Relaxed structures from a DFT study of interstitial Ta in HfZrO4 (P-1)

They can include metastable forms and reference structures, such as a clean host or a free molecule. Learned potentials proposed many of the starting structures, and made any amorphous part.

A periodic cell (Hf24O96TaZr24, charge +1), relaxed in r2SCAN:
145
Lattice="4.2063 -10.4216 -5.2528 -4.2767 -10.3946 5.2606 -6.9153 -0.0147 -10.4522" pbc="T T T"
Zr -3.63 -10.693 -14.177
O -2.497 -8.993 -12.959
O -4.355 -11.34 -12.27
O -4.212 -6.123 -12.287
Zr -0.903 -10.225 -11.98
Hf -3.135 -12.815 -11.53
Hf -3.195 -7.662 -11.47
O -4.781 -13.986 -11.175
O -4.875 -8.707 -11.208
O -6.722 -17.032 -10.659
O -6.727 -11.694 -10.564
O -1.569 -11.691 -10.57
O -6.675 -1.339 -10.565
O -6.688 -6.491 -10.543
O -2.056 -9.147 -10.343
Ta -5.1 -15.811 -10.002
O -3.925 -12.07 -9.685
O -3.914 -6.961 -9.616
Hf -5.657 -18.598 -9.372
Hf -0.486 -8.036 -9.397
Hf -5.586 -2.83 -9.357
Hf -5.643 -13.077 -9.341
Hf -5.649 -8.029 -9.316
Zr -7.884 -15.859 -8.948
Zr -2.608 -15.802 -8.898
Zr -7.879 -10.613 -8.907
Zr -2.706 -10.62 -8.925
Zr -7.817 -5.4 -8.912
Zr -2.701 -5.429 -8.935
O 0.689 -9.539 -8.695
O -4.34 -14.53 -8.566
O -4.445 -9.513 -8.624
O -4.435 -4.355 -8.646
O -6.029 -16.785 -8.229
O -1.129 -11.755 -7.968
O -1.114 -6.567 -7.988
O -6.279 -11.702 -7.923
O -6.313 -6.552 -7.907
O -6.236 -1.361 -7.941
O -6.735 -14.214 -7.707
O -1.573 -14.233 -7.73
O -1.609 -9.052 -7.73
O -6.763 -9.034 -7.689
O -6.739 -3.855 -7.706
O 1.708 -11.286 -7.058
O -3.414 -16.437 -7.002
O -8.594 -11.31 -7.003
O -3.443 -11.296 -7.024
O -3.408 -6.081 -7.01
Zr -0.028 -10.194 -6.773
O -8.655 -6.061 -6.824
Zr -5.166 -15.357 -6.69
Zr -5.159 -10.175 -6.721
Zr -5.134 -4.975 -6.711
Hf -2.291 -18.004 -6.349
Hf -7.404 -12.799 -6.288
Hf -2.264 -12.797 -6.326
Hf -7.372 -7.599 -6.257
Hf -2.245 -7.595 -6.315
O -4.021 -19.075 -6.05
O 1.154 -8.687 -6.051
O -9.102 -13.906 -5.987
O -3.975 -13.863 -5.999
O -9.086 -8.723 -5.993
O -3.952 -8.675 -6.017
O -3.914 -3.462 -6.031
O -5.878 -16.9 -5.375
O -0.73 -16.898 -5.369
O -0.704 -11.683 -5.362
O -0.666 -6.49 -5.352
O -5.827 -11.692 -5.319
O -5.769 -6.492 -5.324
O -1.179 -14.339 -5.16
O -6.297 -14.333 -5.081
O -6.287 -9.134 -5.096
O -1.15 -9.133 -5.114
O -6.192 -3.878 -5.094
O -1.114 -3.931 -5.109
O 2.092 -12.126 -4.476
O 2.133 -6.957 -4.472
O -3.064 -17.361 -4.448
O -8.135 -12.178 -4.378
O -3.005 -12.146 -4.407
O -2.972 -6.96 -4.402
O -2.946 -1.74 -4.414
O -8.07 -7.089 -4.278
Hf 0.353 -13.171 -4.211
Hf -4.737 -13.205 -4.115
Hf -4.714 -8.016 -4.123
Hf 0.415 -8.025 -4.146
Hf -4.661 -2.798 -4.123
Zr -1.914 -15.828 -3.786
Zr -6.936 -10.646 -3.68
Zr -1.832 -10.61 -3.715
Zr -1.786 -5.434 -3.705
O 1.571 -14.676 -3.515
O -3.614 -14.749 -3.437
O -8.707 -9.644 -3.404
O -3.555 -9.533 -3.411
O 1.597 -9.512 -3.416
O -3.516 -4.349 -3.438
O -0.342 -16.975 -2.822
O -5.353 -11.76 -2.698
O -0.229 -11.724 -2.745
O -5.27 -6.603 -2.681
O -0.181 -6.562 -2.725
O -0.88 -14.153 -2.606
O -0.76 -19.459 -2.509
O -5.877 -14.25 -2.466
O -5.87 -9.067 -2.486
O -0.727 -9.039 -2.49
O -0.671 -3.857 -2.49
O -2.566 -16.482 -1.815
Zr 0.645 -15.382 -1.807
O -2.535 -11.269 -1.779
O -2.481 -6.057 -1.765
O -7.651 -11.276 -1.743
Zr -4.289 -15.391 -1.5
Zr -4.282 -10.17 -1.497
Zr 0.849 -10.187 -1.53
Zr -4.232 -4.983 -1.501
Zr 0.902 -4.992 -1.518
Hf -1.425 -18.018 -1.11
Hf -6.483 -12.794 -1.052
Hf -1.397 -12.761 -1.102
Hf -1.342 -7.583 -1.067
Hf -1.336 -2.389 -1.102
O -3.066 -13.885 -0.781
O -3.068 -8.65 -0.791
O -3.067 -3.429 -0.828
O -4.905 -11.674 -0.085
O -0.334 -19.618 0.108
O -0.113 -14.423 0.084
O -5.405 -9.114 0.119
O -0.279 -9.122 0.137
O -0.248 -3.944 0.123
O -2.101 -12.158 0.822
O -2.105 -6.92 0.866
Hf -3.836 -13.216 1.115
Hf -3.839 -8.01 1.08
Zr -6.054 -10.61 1.541
O -2.65 -14.711 1.835
O -2.68 -9.526 1.814
O -4.476 -11.757 2.524
Zr -3.405 -10.2 3.733

A periodic cell (Hf24O96TaZr24, charge +5), relaxed in r2SCAN:
145
Lattice="4.2063 -10.4216 -5.2528 -4.2767 -10.3946 5.2606 -6.9153 -0.0147 -10.4522" pbc="T T T"
Zr -3.664 -10.672 -14.166
O -2.534 -9.095 -13.009
O -4.337 -11.299 -12.25
O -4.299 -6.076 -12.252
Zr -1 -10.291 -11.98
Hf -3.179 -12.812 -11.559
Hf -3.161 -7.605 -11.564
O -4.86 -8.676 -11.27
O -4.858 -13.902 -11.244
O -6.795 -16.903 -10.57
O -1.581 -11.699 -10.579
O -6.68 -6.489 -10.557
O -6.7 -11.706 -10.544
O -6.674 -1.292 -10.541
O -1.981 -9.15 -10.389
O -3.862 -6.976 -9.656
O -3.998 -17.36 -9.576
O -3.889 -12.179 -9.647
Hf -5.976 -18.411 -9.481
Hf -5.621 -13.234 -9.37
Hf -5.593 -8.017 -9.359
Hf -0.543 -8 -9.352
Hf -5.621 -2.835 -9.369
Zr -2.649 -15.623 -8.981
Zr -2.692 -10.662 -8.963
Zr -7.917 -15.819 -8.918
Zr -7.805 -10.654 -8.899
Zr -7.805 -5.407 -8.91
Zr -2.706 -5.423 -8.949
O 0.682 -9.51 -8.752
O -4.432 -9.573 -8.684
O -4.429 -4.34 -8.672
O -4.435 -14.771 -8.642
O -6.294 -17.001 -7.958
O -1.112 -11.79 -7.964
O -1.11 -6.578 -7.962
O -6.238 -11.798 -7.938
O -6.249 -6.574 -7.941
O -6.214 -1.344 -7.937
O -1.634 -9.053 -7.756
O -6.745 -14.285 -7.711
O -1.623 -14.3 -7.727
O -6.726 -3.845 -7.717
O -6.711 -9.078 -7.608
O -3.499 -16.733 -7.117
O -3.408 -11.319 -7.052
O -8.544 -11.298 -6.984
O 1.693 -11.279 -7.036
O -8.547 -6.09 -6.959
O -3.425 -6.1 -7.04
Zr -5.092 -10.253 -6.808
Zr -0.051 -10.196 -6.766
Zr -5.125 -4.977 -6.753
Zr -5.218 -15.402 -6.734
O -3.964 -19.004 -6.272
Hf -7.409 -12.827 -6.314
Hf -2.238 -12.812 -6.288
Hf -7.377 -7.588 -6.323
Hf -2.234 -7.584 -6.336
O 1.093 -8.645 -6.085
O -3.933 -13.967 -6.019
O -9.122 -13.874 -6.005
O -4.051 -8.666 -6.015
O -9.149 -8.644 -5.953
O -3.919 -3.474 -6.023
Hf -2.003 -17.967 -5.839
O -5.824 -16.893 -5.328
O -5.818 -11.65 -5.333
O -0.686 -11.671 -5.336
O -0.686 -6.473 -5.348
O -5.883 -6.42 -5.322
O -0.579 -16.782 -5.229
O -6.289 -14.322 -5.109
O -1.158 -14.294 -5.101
O -1.205 -9.124 -5.119
O -6.235 -3.85 -5.121
O -1.136 -3.902 -5.112
O -6.491 -8.916 -4.697
O -2.986 -6.896 -4.45
O -8.161 -12.161 -4.408
O 2.123 -12.175 -4.437
O -3.028 -12.123 -4.439
O 2.14 -6.988 -4.423
O -2.964 -1.719 -4.429
O -3.042 -17.296 -4.338
Hf -4.59 -7.986 -4.153
Hf -4.691 -13.265 -4.135
Hf 0.41 -13.198 -4.122
Hf 0.394 -8.022 -4.14
Hf -4.64 -2.782 -4.139
Zr -6.89 -10.838 -3.697
Zr -1.81 -10.624 -3.708
Zr -1.757 -5.398 -3.701
Zr -1.779 -15.713 -3.596
O -3.539 -14.706 -3.379
O 1.557 -14.744 -3.425
O 1.536 -9.556 -3.449
O -3.607 -9.53 -3.37
O -8.699 -9.432 -3.404
O -3.538 -4.337 -3.415
Ta -7.514 -8.027 -2.879
O -0.255 -16.96 -2.682
O -5.347 -11.788 -2.701
O -0.251 -11.758 -2.719
O -5.535 -6.704 -2.727
O -0.219 -6.556 -2.725
O -0.723 -19.463 -2.462
O -5.87 -14.259 -2.479
O -0.73 -14.237 -2.47
O -0.751 -9.048 -2.482
O -0.714 -3.844 -2.495
O -5.97 -9.086 -2.274
O -2.562 -16.432 -1.754
O -7.718 -11.31 -1.812
O -2.526 -11.269 -1.768
O -2.538 -6.1 -1.793
Zr -4.298 -15.357 -1.468
Zr 0.861 -15.385 -1.508
Zr 0.846 -10.178 -1.504
Zr 0.874 -4.984 -1.508
Zr -4.158 -4.906 -1.483
Zr -4.182 -10.204 -1.436
Hf -1.475 -18 -1.118
Hf -1.333 -7.588 -1.066
Hf -1.308 -2.372 -1.082
Hf -6.49 -12.799 -1.046
Hf -1.362 -12.79 -1.041
O -3.094 -13.842 -0.773
O -3.043 -3.432 -0.79
O -3.083 -8.636 -0.732
O -4.936 -11.644 -0.067
O -0.427 -19.571 0.089
O -0.273 -14.329 0.128
O -0.254 -3.917 0.117
O -0.251 -9.121 0.155
O -5.315 -9.085 0.272
O -2.115 -12.12 0.839
O -2.039 -6.936 0.861
Hf -3.836 -13.192 1.122
Hf -3.684 -8.003 1.246
Zr -6.061 -10.616 1.606
O -2.695 -14.723 1.818
O -2.593 -9.525 1.878
O -4.468 -11.748 2.553
Zr -3.366 -10.204 3.756

A periodic cell (Hf24O96TaZr24, charge +2, atomic moments summing to 0.8 μB), relaxed in r2SCAN:
145
Lattice="4.2063 -10.4216 -5.2528 -4.2767 -10.3946 5.2606 -6.9153 -0.0147 -10.4522" pbc="T T T"
Zr -3.643 -10.688 -14.181
O -2.496 -8.962 -12.964
O -4.366 -11.342 -12.276
O -4.204 -6.117 -12.29
Zr -0.908 -10.216 -11.984
Hf -3.137 -12.803 -11.536
Hf -3.214 -7.672 -11.452
O -4.795 -13.998 -11.179
O -4.891 -8.713 -11.208
O -6.692 -17.02 -10.671
O -6.737 -11.714 -10.572
O -1.581 -11.694 -10.578
O -6.686 -1.327 -10.568
O -6.692 -6.492 -10.544
O -7.022 -14.471 -10.335
O -2.062 -9.15 -10.345
Ta -5.035 -15.801 -10.101
O -3.94 -12.073 -9.693
O -3.922 -6.964 -9.612
Hf -5.678 -18.594 -9.375
Hf -0.494 -8.035 -9.399
Hf -5.595 -2.822 -9.357
Hf -5.66 -13.069 -9.326
Hf -5.655 -8.038 -9.32
Zr -7.933 -15.843 -8.938
Zr -2.568 -15.801 -8.862
Zr -7.893 -10.62 -8.916
Zr -2.71 -10.626 -8.927
Zr -7.816 -5.397 -8.922
Zr -2.709 -5.425 -8.94
O 0.683 -9.534 -8.696
O -4.352 -14.542 -8.607
O -4.446 -9.518 -8.627
O -4.444 -4.351 -8.649
O -6.015 -16.714 -8.31
O -1.134 -11.765 -7.97
O -1.123 -6.565 -7.996
O -6.285 -11.697 -7.925
O -6.312 -6.561 -7.913
O -6.245 -1.346 -7.942
O -1.582 -14.25 -7.726
O -6.74 -14.2 -7.704
O -6.766 -9.052 -7.708
O -1.617 -9.053 -7.734
O -6.745 -3.849 -7.708
O 1.702 -11.28 -7.06
O -3.431 -16.457 -7.031
O -8.602 -11.31 -7.011
O -3.449 -11.301 -7.028
O -3.415 -6.076 -7.011
Zr -0.034 -10.19 -6.778
O -8.616 -6.036 -6.822
Zr -5.186 -15.359 -6.708
Zr -5.156 -10.181 -6.725
Zr -5.138 -4.975 -6.716
Hf -2.294 -18.01 -6.342
Hf -7.414 -12.793 -6.283
Hf -2.271 -12.799 -6.325
Hf -7.358 -7.635 -6.286
Hf -2.248 -7.592 -6.321
O 1.156 -8.682 -6.053
O -4.021 -19.077 -6.046
O -9.111 -13.903 -5.986
O -3.981 -13.874 -6.015
O -9.092 -8.722 -6.006
O -3.957 -8.671 -6.022
O -3.932 -3.457 -6.035
O -5.887 -16.901 -5.397
O -0.735 -16.896 -5.372
O -0.71 -11.68 -5.365
O -0.668 -6.488 -5.357
O -5.834 -11.69 -5.321
O -5.79 -6.49 -5.316
O -1.181 -14.336 -5.157
O -6.307 -14.334 -5.087
O -6.292 -9.131 -5.106
O -1.152 -9.132 -5.12
O -6.217 -3.888 -5.089
O -1.128 -3.929 -5.115
O -3.075 -17.352 -4.457
O 2.085 -12.121 -4.477
O 2.139 -6.947 -4.48
O -8.148 -12.165 -4.379
O -3.014 -12.147 -4.416
O -8.096 -7.056 -4.353
O -2.974 -6.959 -4.405
O -2.958 -1.739 -4.42
Hf 0.346 -13.164 -4.213
Hf 0.404 -8.023 -4.152
Hf -4.747 -13.207 -4.124
Hf -4.705 -8.018 -4.132
Hf -4.665 -2.798 -4.127
Zr -1.926 -15.827 -3.792
Zr -6.939 -10.642 -3.683
Zr -1.837 -10.61 -3.722
Zr -1.791 -5.432 -3.71
O 1.557 -14.686 -3.53
O -3.617 -14.743 -3.438
O -8.707 -9.611 -3.409
O -3.561 -9.539 -3.417
O 1.593 -9.504 -3.415
O -3.524 -4.349 -3.438
O -0.342 -16.977 -2.825
O -5.362 -11.757 -2.704
O -0.238 -11.72 -2.749
O -5.277 -6.591 -2.688
O -0.181 -6.56 -2.727
O -0.88 -14.148 -2.594
O -0.767 -19.458 -2.513
O -5.885 -14.248 -2.472
O -5.875 -9.056 -2.494
O -0.735 -9.036 -2.497
O -0.681 -3.854 -2.491
O -2.567 -16.48 -1.819
Zr 0.625 -15.388 -1.831
O -2.549 -11.267 -1.785
O -2.477 -6.054 -1.762
O -7.662 -11.27 -1.75
Zr -4.3 -15.389 -1.505
Zr -4.294 -10.167 -1.504
Zr 0.832 -10.193 -1.536
Zr -4.216 -4.982 -1.491
Zr 0.885 -4.987 -1.509
Hf -1.43 -18.019 -1.122
Hf -6.495 -12.791 -1.06
Hf -1.422 -12.752 -1.108
Hf -1.347 -7.587 -1.069
Hf -1.342 -2.381 -1.107
O -3.074 -13.893 -0.778
O -3.076 -8.648 -0.798
O -3.074 -3.417 -0.832
O -4.915 -11.675 -0.091
O -0.332 -19.599 0.108
O -5.412 -9.115 0.115
O -0.29 -9.131 0.128
O -0.255 -3.939 0.119
O -2.113 -12.165 0.818
O -2.104 -6.925 0.874
Hf -3.857 -13.209 1.11
Hf -3.841 -8.012 1.073
Zr -6.066 -10.607 1.537
O -2.668 -14.71 1.84
O -2.69 -9.533 1.804
O -4.487 -11.754 2.519
Zr -3.409 -10.201 3.724

A periodic cell (Hf24O96TaZr24, charge +4, atomic moments summing to 0.9 μB), relaxed in r2SCAN:
145
Lattice="4.2063 -10.4216 -5.2528 -4.2767 -10.3946 5.2606 -6.9153 -0.0147 -10.4522" pbc="T T T"
Zr -3.647 -10.682 -14.171
O -2.036 -11.758 -13.19
O -2.498 -8.968 -12.96
O -4.372 -11.362 -12.266
O -4.208 -6.107 -12.282
Zr -0.907 -10.22 -11.976
Hf -3.135 -12.811 -11.541
Hf -3.226 -7.677 -11.445
O -4.811 -14.045 -11.173
O -4.899 -8.717 -11.209
O -6.679 -16.977 -10.708
O -6.734 -11.739 -10.564
O -1.594 -11.714 -10.578
O -6.683 -1.302 -10.562
O -6.687 -6.487 -10.536
O -7.008 -14.502 -10.32
O -2.067 -9.161 -10.348
Ta -5.108 -15.818 -10.175
O -3.905 -17.287 -9.672
O -3.93 -12.132 -9.666
O -3.917 -6.971 -9.607
Hf -5.7 -18.608 -9.351
Hf -0.507 -8.043 -9.399
Hf -5.588 -2.807 -9.358
Hf -5.675 -13.039 -9.317
Hf -5.649 -8.047 -9.325
Zr -7.99 -15.834 -8.92
Zr -7.902 -10.613 -8.914
Zr -2.711 -10.634 -8.924
Zr -7.789 -5.391 -8.937
Zr -2.709 -5.419 -8.946
Zr -2.413 -15.816 -8.815
O -4.372 -14.691 -8.721
O 0.683 -9.528 -8.693
O -4.447 -4.348 -8.651
O -4.45 -9.539 -8.639
O -6.049 -16.714 -8.358
O -1.136 -11.777 -7.967
O -1.126 -6.564 -8.002
O -6.286 -11.687 -7.927
O -6.317 -6.563 -7.904
O -1.585 -14.268 -7.717
O -6.694 -14.189 -7.712
O -6.759 -9.052 -7.714
O -1.623 -9.06 -7.741
O -6.747 -3.845 -7.707
O -3.409 -16.482 -7.07
O 1.704 -11.266 -7.059
O -8.597 -11.296 -7.007
O -3.448 -11.3 -7.026
O -3.413 -6.072 -7.01
Zr -0.038 -10.189 -6.783
O -8.604 -6.003 -6.794
Zr -5.184 -15.383 -6.72
Zr -5.148 -10.184 -6.727
Zr -5.123 -4.975 -6.725
Hf -2.292 -18.033 -6.327
Hf -7.413 -12.79 -6.28
Hf -2.277 -12.796 -6.319
Hf -7.322 -7.651 -6.303
Hf -2.237 -7.589 -6.328
O -3.984 -13.889 -6.058
O 1.15 -8.675 -6.055
O -4.02 -19.088 -6.034
O -9.108 -13.894 -5.985
O -9.067 -8.697 -5.968
O -3.954 -8.669 -6.027
O -3.953 -3.444 -6.035
O -5.885 -16.905 -5.418
O -0.742 -16.893 -5.377
O -0.712 -11.672 -5.366
O -0.66 -6.482 -5.361
O -5.832 -11.683 -5.323
O -5.779 -6.496 -5.286
O -1.172 -14.327 -5.156
O -6.305 -14.336 -5.096
O -6.295 -9.112 -5.107
O -1.151 -9.128 -5.122
O -6.251 -3.939 -5.081
O -1.137 -3.923 -5.119
O -3.091 -17.351 -4.468
O 2.088 -12.107 -4.478
O 2.147 -6.95 -4.487
O -3.015 -12.154 -4.426
O -8.148 -12.145 -4.38
O -2.957 -6.965 -4.403
O -2.96 -1.739 -4.416
Hf 0.344 -13.123 -4.232
Hf -4.758 -13.2 -4.135
Hf -4.666 -8.039 -4.14
Hf 0.395 -8.021 -4.146
Hf -4.656 -2.789 -4.133
Zr -1.966 -15.824 -3.824
Zr -6.931 -10.636 -3.681
Zr -1.835 -10.607 -3.728
Zr -1.787 -5.425 -3.714
O -3.632 -14.737 -3.451
O 1.559 -14.671 -3.543
O -3.559 -9.555 -3.419
O -8.672 -9.543 -3.387
O 1.595 -9.498 -3.407
O -3.546 -4.366 -3.439
O -0.346 -16.954 -2.851
O -5.363 -11.756 -2.706
O -0.243 -11.713 -2.748
O -5.236 -6.593 -2.677
O -0.174 -6.551 -2.728
O -0.885 -14.133 -2.602
O -0.76 -19.439 -2.51
O -5.893 -14.244 -2.477
O -5.864 -9.048 -2.496
O -0.737 -9.031 -2.501
O -0.689 -3.839 -2.493
Zr 0.573 -15.37 -1.943
O -2.561 -16.467 -1.834
O -7.667 -11.269 -1.757
O -2.554 -11.262 -1.787
O -2.455 -6.04 -1.749
Zr -4.309 -15.383 -1.508
Zr -4.296 -10.168 -1.5
Zr 0.826 -10.195 -1.54
Zr -4.169 -4.972 -1.457
Zr 0.871 -4.973 -1.498
Hf -1.462 -18.02 -1.134
Hf -6.499 -12.789 -1.066
Hf -1.45 -12.734 -1.101
Hf -1.339 -7.589 -1.068
Hf -1.33 -2.357 -1.11
O -3.075 -13.897 -0.773
O -3.073 -8.642 -0.798
O -3.065 -3.391 -0.834
O -4.924 -11.672 -0.091
O -0.319 -19.564 0.122
O -5.408 -9.114 0.118
O -0.292 -9.137 0.124
O -0.252 -3.927 0.118
O -2.12 -12.156 0.815
O -2.102 -6.906 0.884
Hf -3.877 -13.191 1.11
Hf -3.833 -8.007 1.062
Zr -6.068 -10.599 1.542
O -2.679 -9.509 1.82
O -2.679 -14.684 1.854
O -4.48 -11.734 2.523
Zr -3.396 -10.182 3.729

A periodic cell (Hf12O48TaZr12, charge +3), relaxed in r2SCAN:
73
Lattice="-6.0065 5.1987 -5.2178 -6.0416 -5.2094 -5.2139 -3.3502 0.0228 10.493" pbc="T T T"
O -8.566 -0.821 -6.996
Zr -10.388 0.033 -6.694
Hf -7.444 -2.366 -6.333
O -9.182 1.763 -6.074
O -10.951 -1.331 -5.269
O -6.415 -3.994 -5.191
O -11.385 1.245 -5.085
O -6.205 1.27 -5.109
O -8.085 -1.787 -4.378
O -8.05 3.387 -4.385
Hf -9.832 -2.826 -4.092
Hf -9.852 2.403 -4.078
Zr -12.063 -0.234 -3.662
Zr -6.95 -0.199 -3.686
O -8.648 0.843 -3.471
O -10.441 -1.357 -2.689
O -5.317 3.787 -2.668
O -5.042 -1.498 -2.642
O -5.896 -3.899 -2.512
O -5.792 1.302 -2.491
O -10.925 1.362 -2.477
O -7.521 -0.86 -1.792
O -12.725 -0.815 -1.72
O -2.428 -0.822 -1.715
O -7.613 4.321 -1.748
Zr -14.464 0.248 -1.501
Zr -9.354 0.193 -1.501
Zr -4.249 0.233 -1.46
Hf -6.448 -2.423 -1.027
Hf -6.48 2.757 -1.048
O -8.18 -3.43 -0.786
O -8.199 1.735 -0.79
O -3.106 1.799 -0.832
O -9.992 -1.258 -0.082
O -4.87 -1.276 -0.045
O -10.514 1.284 0.108
O -5.392 1.265 0.147
O -12.276 -1.792 0.898
O -7.185 -1.727 0.858
O -7.204 3.437 0.852
Hf -8.906 -2.749 1.112
Hf -8.936 2.43 1.093
Zr -11.135 -0.226 1.524
Zr -6.028 -0.186 1.565
Zr -0.919 -0.237 1.564
O -7.773 -4.314 1.811
O -12.953 0.832 1.776
O -2.656 0.828 1.788
O -7.865 0.866 1.86
O -4.456 -1.353 2.543
O -9.59 -1.292 2.559
O -9.484 3.906 2.581
O -10.068 -3.777 2.732
O -10.354 1.514 2.701
Ta -12.367 2.614 2.673
O -4.942 1.366 2.753
O -6.729 -0.828 3.54
Zr -3.322 0.243 3.726
Zr -8.426 0.206 3.756
Hf -5.53 -2.396 4.144
Hf -5.55 2.836 4.156
O -7.333 -3.374 4.442
O -7.3 1.802 4.441
Hf -10.41 2.895 4.369
O -9.18 -1.26 5.174
O -4.001 -1.237 5.154
O -4.435 1.338 5.333
O -8.965 4.007 5.258
O -6.212 -1.756 6.139
Hf -8.314 -2.859 6.188
Hf -7.94 2.376 6.398
Zr -4.997 -0.025 6.761
O -6.819 0.829 7.058

A periodic cell (Hf12O48TaZr12, charge +3), relaxed in r2SCAN:
73
Lattice="-6.0065 5.1987 -5.2178 -6.0416 -5.2094 -5.2139 -3.3502 0.0228 10.493" pbc="T T T"
O -8.574 -0.938 -7.063
Zr -10.29 0.142 -6.703
Hf -7.418 -2.441 -6.345
O -9.015 1.801 -6.24
Hf -7.114 2.807 -5.982
O -10.924 -1.308 -5.311
O -6.357 -3.952 -5.158
O -11.313 1.273 -5.095
O -6.158 1.244 -5.034
O -8.11 -1.782 -4.435
O -8.073 3.444 -4.315
Hf -9.834 -2.849 -4.127
Hf -9.828 2.424 -4.099
Zr -6.918 -0.258 -3.727
Zr -12.016 -0.228 -3.682
O -8.662 0.832 -3.528
O -5.313 -1.411 -2.756
O -10.451 -1.372 -2.719
O -5.293 3.822 -2.667
O -5.847 -3.884 -2.508
O -5.822 1.318 -2.471
O -10.922 1.343 -2.404
O -2.536 -1.014 -1.875
O -12.787 -0.905 -1.803
O -7.603 -0.891 -1.826
O -7.612 4.325 -1.751
Zr -9.302 0.156 -1.594
Zr -14.461 0.233 -1.487
Zr -4.257 0.199 -1.516
Hf -6.434 -2.408 -1.085
Hf -6.449 2.791 -1.086
O -8.146 -3.459 -0.798
O -8.273 1.741 -0.798
O -3.056 1.677 -0.803
O -4.856 -1.297 -0.106
O -10.019 -1.171 -0.114
O -5.39 1.266 0.117
O -10.731 1.543 0.51
O -12.313 -1.764 0.826
O -7.186 -1.723 0.79
O -7.178 3.477 0.804
Hf -8.863 -2.815 1.09
Hf -8.818 2.408 1.086
Zr -11.102 -0.362 1.548
Zr -6.01 -0.211 1.522
Zr -0.886 -0.193 1.592
O -7.749 -4.333 1.813
O -12.935 0.907 1.838
O -7.773 0.872 1.835
O -2.624 0.863 1.807
Ta -11.693 2.44 2.335
O -9.568 -1.417 2.515
O -4.444 -1.367 2.506
O -9.69 3.695 2.543
O -10.063 -3.894 2.749
O -4.937 1.348 2.731
O -10.114 1.238 2.874
O -6.751 -0.895 3.432
Zr -8.426 0.213 3.749
Zr -3.329 0.245 3.72
Hf -5.565 -2.355 4.141
Hf -5.556 2.815 4.126
O -7.32 -3.454 4.451
O -7.263 1.736 4.468
O -9.191 -1.284 5.107
O -4.041 -1.21 5.123
O -4.421 1.374 5.323
O -8.986 4.027 5.258
O -6.463 -1.593 6.036
Hf -8.261 -2.801 6.211
Hf -7.966 2.401 6.415
Zr -5.091 -0.063 6.726
O -6.815 0.935 7.116

A periodic cell (Hf12O48TaZr12, charge +3), relaxed in r2SCAN:
73
Lattice="-6.0065 5.1987 -5.2178 -6.0416 -5.2094 -5.2139 -3.3502 0.0228 10.493" pbc="T T T"
O -8.492 -0.854 -6.998
Zr -10.25 0.213 -6.683
Hf -7.393 -2.43 -6.287
Hf -7.374 2.836 -6.269
O -9.07 1.751 -6.009
O -10.91 -1.284 -5.303
O -6.278 -3.927 -5.099
O -6.154 1.234 -5.111
O -11.389 1.28 -5.077
O -8.036 -1.769 -4.41
O -8.083 3.443 -4.371
Hf -4.753 -2.91 -4.079
Hf -9.829 -2.795 -4.123
Hf -9.813 2.377 -4.108
Hf -4.786 2.563 -4.083
Zr -12.046 -0.231 -3.686
Zr -6.938 -0.208 -3.654
O -8.646 0.849 -3.417
O -10.432 -1.366 -2.703
O -5.275 -1.332 -2.719
O -5.352 3.897 -2.668
O -5.86 -3.833 -2.457
O -10.934 1.318 -2.489
O -5.811 1.384 -2.483
O -2.492 -0.846 -1.767
O -7.647 4.355 -1.755
O -12.73 -0.869 -1.741
O -7.592 -0.857 -1.743
Zr -9.345 0.191 -1.485
Zr -4.277 0.215 -1.469
Zr -14.434 0.228 -1.44
Hf -6.477 2.834 -1.059
Hf -6.472 -2.405 -1.032
O -8.223 -3.442 -0.778
O -8.206 1.778 -0.825
O -3.049 1.757 -0.839
O -10.043 -1.296 -0.082
O -4.899 -1.262 -0.078
O -10.514 1.254 0.106
O -5.359 1.28 0.126
O -12.402 -1.761 0.821
O -7.192 3.446 0.837
O -7.204 -1.756 0.904
Hf -8.92 -2.829 1.1
Hf -8.933 2.434 1.054
Zr -11.258 -0.242 1.495
Zr -5.995 -0.189 1.511
Zr -0.95 -0.182 1.55
O -7.819 0.842 1.732
O -7.787 -4.359 1.822
O -12.963 0.801 1.829
O -2.666 0.876 1.801
O -9.642 -1.393 2.502
O -4.48 -1.371 2.533
O -9.463 3.83 2.6
O -4.956 1.359 2.73
O -10.239 1.465 2.676
O -10.044 -3.85 2.8
Zr -8.79 0.249 3.429
O -6.687 -0.787 3.573
Zr -3.367 0.218 3.731
Hf -5.498 -2.513 4.144
Hf -5.514 2.836 4.131
O -7.257 1.691 4.401
O -7.281 -3.429 4.456
O -4.02 -1.29 5.166
O -8.938 -1.24 5.21
O -9.129 3.96 5.197
Ta -7.149 -0.07 5.32
O -4.53 1.251 5.366
O -6.335 -1.786 6.114
Zr -4.943 -0.2 6.935
O -6.874 0.952 7.033
